Relaxed structures from a DFT study of these cases:
- the reaction N-H* + SiMe3Cl → N-SiMe3* + HCl (SiMe3Cl = chlorotrimethylsilane) on amorphous Si3N4 with 4.3 NH2 and 4.3 NH per nm²
- chlorotrimethylsilane adsorbed on amorphous Si3N4 with 4.3 NH2 and 4.3 NH per nm²

They can include metastable forms and reference structures, such as a clean host or a free molecule. Learned potentials proposed many of the starting structures, and made any amorphous part.

A slab (C3ClH37N46Si32), relaxed in r2SCAN+rVV10 with the first 39 atoms held:
119
Lattice="10.7284 0 0 0.5929 10.8538 0 0 0 30" pbc="T T F"
H 2.188 4.547 6
H 5.754 2.33 6.18
H 10.494 4.261 6.169
H 3.997 7.335 6.398
H 6.981 8.052 6.417
H 3.483 2.948 6.589
H 6.258 10.457 6.727
H 5.228 4.859 6.786
Si 1.007 4.577 6.898
H 1.956 8.568 7.009
H 10.335 1.802 7.178
N 3.734 6.919 7.282
Si 5.192 1.868 7.478
N 3.711 2.662 7.536
N 8.811 6.255 7.483
H 2.967 10.382 7.474
N 5.474 0.144 7.553
H 8.732 0.884 7.606
H 11.187 8.916 7.608
N 0.959 6.191 7.706
Si 7.428 7.49 7.714
N 8.138 0.096 7.828
Si 4.791 5.75 7.882
Si 2.231 7.385 7.867
N 10.335 8.554 8.019
N 1.193 3.546 8.275
Si 10.277 6.88 8.401
N 3.258 10.443 8.433
Si 10.619 2.415 8.501
N 6.178 6.616 8.522
Si 6.697 0.455 8.707
N 6.376 2.136 8.839
Si 2.889 3.427 8.774
Si 9.291 9.658 8.783
Si 8.696 4.95 8.914
N 7.897 8.588 8.904
N 9.094 3.269 8.985
N 3.942 4.813 9.137
N 2.371 7.853 9.543
Si 2.263 0.795 9.617
N 0.542 1.138 9.558
Si 3.484 9.261 9.631
Si 7.498 3.028 9.839
N 9.794 5.969 9.783
N 7.277 4.742 9.897
N 3.08 2.261 9.998
N 4.979 8.627 9.996
Si 6.637 8.921 10.037
Si 6.423 6.2 10.216
N 7.103 10.532 10.342
N 9.649 10.524 10.313
Si 3.923 5.087 10.827
N 3.426 10.56 10.812
Si 10.531 0.27 10.897
Si 1.969 7.059 11.102
N 7.024 7.596 11.105
N 5.012 6.279 11.247
N 2.3 5.334 11.292
Si 10.029 5.749 11.438
N 7.793 2.459 11.459
Si 8.428 10.338 11.506
Si 3.652 2.447 11.626
N 4.641 3.785 11.6
Si 4.71 7.943 11.611
N 0.967 9.682 11.608
N 11.111 7.048 11.747
N 10.506 4.114 11.79
N 3.041 7.986 12.137
N 4.738 1.269 12.252
N 10.495 1.358 12.267
Si 9.442 2.761 12.273
Si 4.376 10.704 12.271
Si 1.423 4.235 12.375
Si 10.641 8.57 12.412
N 8.965 8.861 12.364
Si 6.455 1.772 12.544
H 5.112 4.002 12.475
N 8.739 6.04 12.524
Si 7.915 7.519 12.547
N 2.217 2.7 12.58
N 5.258 9.275 12.593
Si 2.146 9.355 12.831
N 7.383 0.383 12.891
H 8.512 5.315 13.193
Si 1.276 1.385 13.262
N 2.941 10.816 13.328
H 5.796 9.134 13.442
H 7.88 10.68 13.728
N 6.225 2.89 13.824
N 9.081 3.183 13.925
N 0.871 8.779 13.863
N 1.272 4.821 14.008
N 7.029 7.641 14.039
H 0.845 5.734 14.109
H 7.052 3.325 14.214
H 6.311 6.939 14.182
H 9.837 3.742 14.31
H 8.949 2.378 14.528
H 5.508 2.686 14.504
H 2.123 4.801 14.555
H 0.976 8.053 14.557
H 7.648 7.615 14.843
N 0.849 1.63 14.913
H 9.663 10.333 15.056
H 0.683 2.587 15.197
H 1.52 1.206 15.538
H 8.111 10.015 15.886
C 9.154 10.311 16.023
H 1.555 9.633 16.285
H 8.58 0.469 16.438
Cl 9.843 7.207 16.357
Si 10.04 9.147 17.16
C 1.122 9.533 17.282
H 1.666 8.766 17.837
H 1.253 10.486 17.803
H 8.189 8.78 18.761
C 9.24 9.065 18.839
H 9.288 10.041 19.328
H 9.74 8.339 19.482

A slab (H28N46Si31), relaxed in r2SCAN+rVV10 with the first 39 atoms held:
105
Lattice="10.7284 0 0 0.5929 10.8538 0 0 0 30" pbc="T T F"
H 2.188 4.547 6
H 5.754 2.33 6.18
H 10.494 4.261 6.169
H 3.997 7.335 6.398
H 6.981 8.052 6.417
H 3.483 2.948 6.589
H 6.258 10.457 6.727
H 5.228 4.859 6.786
Si 1.007 4.577 6.898
H 1.956 8.568 7.009
H 10.335 1.802 7.178
N 3.734 6.919 7.282
Si 5.192 1.868 7.478
N 3.711 2.662 7.536
N 8.811 6.255 7.483
H 2.967 10.382 7.474
N 5.474 0.144 7.553
H 8.732 0.884 7.606
H 11.187 8.916 7.608
N 0.959 6.191 7.706
Si 7.428 7.49 7.714
N 8.138 0.096 7.828
Si 4.791 5.75 7.882
Si 2.231 7.385 7.867
N 10.335 8.554 8.019
N 1.193 3.546 8.275
Si 10.277 6.88 8.401
N 3.258 10.443 8.433
Si 10.619 2.415 8.501
N 6.178 6.616 8.522
Si 6.697 0.455 8.707
N 6.376 2.136 8.839
Si 2.889 3.427 8.774
Si 9.291 9.658 8.783
Si 8.696 4.95 8.914
N 7.897 8.588 8.904
N 9.094 3.269 8.985
N 3.942 4.813 9.137
N 2.371 7.853 9.543
Si 2.262 0.796 9.616
N 0.541 1.135 9.557
Si 3.484 9.262 9.63
Si 7.498 3.028 9.839
N 9.795 5.969 9.783
N 7.277 4.741 9.897
N 3.079 2.261 9.997
N 4.979 8.627 9.997
Si 6.638 8.919 10.038
Si 6.423 6.199 10.215
N 7.104 10.532 10.345
N 9.649 10.519 10.316
Si 3.922 5.09 10.826
N 3.424 10.56 10.811
Si 10.532 0.266 10.9
Si 1.965 7.063 11.102
N 7.03 7.591 11.1
N 5.011 6.282 11.248
N 2.298 5.337 11.283
Si 10.029 5.747 11.438
N 7.794 2.455 11.458
Si 8.428 10.336 11.509
Si 3.653 2.448 11.625
N 4.638 3.788 11.601
Si 4.702 7.944 11.613
N 0.964 9.676 11.613
N 10.509 4.113 11.788
N 11.108 7.047 11.755
N 3.036 7.986 12.143
N 4.739 1.269 12.251
N 10.499 1.358 12.264
Si 9.446 2.758 12.271
Si 4.374 10.705 12.27
Si 1.427 4.236 12.366
Si 10.637 8.57 12.423
N 8.96 8.858 12.371
Si 6.457 1.771 12.544
H 5.112 4.003 12.475
N 8.737 6.033 12.523
Si 7.915 7.513 12.542
N 2.217 2.7 12.576
N 5.258 9.276 12.588
Si 2.141 9.357 12.842
N 7.388 0.383 12.897
H 8.508 5.304 13.186
Si 1.278 1.388 13.265
N 2.94 10.816 13.327
H 5.773 9.121 13.448
H 7.898 10.683 13.736
N 6.228 2.893 13.821
N 9.087 3.186 13.922
N 0.861 8.79 13.873
N 1.302 4.844 13.996
N 7.024 7.631 14.031
H 0.965 5.799 14.053
H 7.063 3.315 14.212
H 6.371 6.881 14.226
H 9.846 3.751 14.295
H 8.983 2.381 14.53
H 5.518 2.683 14.506
H 2.163 4.78 14.527
H 0.965 8.122 14.621
H 7.612 7.759 14.845
N 0.855 1.654 14.908
H 0.745 2.61 15.215
H 1.433 1.14 15.556
